Relaxed structures: I4/mmm Ba4As2O(001) on Fm-3m RbI(100)

1 cell of Ba4As2O(001) on 1 of RbI(100), with [100] along [011]; the film is strained by +0.7% and +0.7% in the plane and −0.3% along its normal. The learned potential PET-MAD placed the film on the substrate, for up to three pairs of terminations. DFT then relaxed up to 6 Å on each side of the interface, with the rest of the substrate held and the rest of the film rigid, and the same atoms of each slab alone.

The interface (6 As, 12 Ba, 5 I, 3 O and 5 Rb atoms), relaxed in r2SCAN+rVV10:
31
Lattice="5.1726 0 0 0 5.1726 0 0 0 56" pbc="T T F"
I 2.586 2.59 7.346
Rb 0.001 0.005 7.37
I 5.168 0.002 11.016
Rb 2.597 2.596 11.008
Rb 0 0 14.673
I 2.586 2.586 14.673
Rb 2.594 2.545 18.286
I 0.008 5.132 18.392
I 2.623 2.498 21.856
Rb 0.037 5.084 22.232
Ba 2.626 2.478 25.35
As 0.044 5.065 25.951
O 2.63 2.477 28.016
Ba 2.629 5.065 28.247
Ba 0.043 2.481 28.257
As 0.043 5.064 30.66
Ba 2.63 2.478 31.343
Ba 0.043 5.064 33.918
As 2.63 2.477 34.601
Ba 0.043 2.478 36.93
O 0.043 5.064 36.93
Ba 2.63 5.063 36.93
As 2.63 2.477 39.258
Ba 0.043 5.064 39.942
Ba 2.63 2.477 42.517
As 0.043 5.064 43.2
Ba 0.043 2.48 45.675
Ba 2.626 5.068 45.672
O 2.633 2.483 46.068
As 0.042 5.061 47.903
Ba 2.632 2.493 48.631

The slab of Fm-3m RbI(100) alone (5 I and 5 Rb atoms), relaxed in r2SCAN+rVV10:
10
Lattice="5.1726 0 0 0 5.1726 0 0 0 28" pbc="T T F"
Rb 0.001 0.005 6.693
I 2.586 2.59 6.668
I 5.168 0.002 10.338
Rb 2.597 2.596 10.331
Rb 0 0 13.996
I 2.586 2.586 13.996
I 0 5.167 17.645
Rb 2.59 2.576 17.662
I 2.567 2.553 21.332
Rb 5.16 5.137 21.285

The strained slab of I4/mmm Ba4As2O(001) alone (6 As, 12 Ba and 3 O atoms), relaxed in r2SCAN+rVV10:
21
Lattice="5.1726 0 0 0 5.1726 0 0 0 38.4" pbc="T T F"
Ba 2.631 2.476 7.556
As 0.044 5.059 8.231
O 2.631 2.474 10.107
Ba 0.044 2.474 10.464
Ba 2.63 5.061 10.462
As 0.044 5.06 12.928
Ba 2.63 2.474 13.611
Ba 0.044 5.06 16.186
As 2.63 2.474 16.869
Ba 0.044 2.474 19.197
O 0.044 5.06 19.198
Ba 2.63 5.059 19.198
As 2.63 2.474 21.526
Ba 0.044 5.06 22.209
Ba 2.63 2.474 24.785
As 0.044 5.06 25.468
Ba 0.044 2.477 27.943
Ba 2.627 5.064 27.94
O 2.634 2.479 28.336
As 0.043 5.057 30.171
Ba 2.633 2.49 30.899
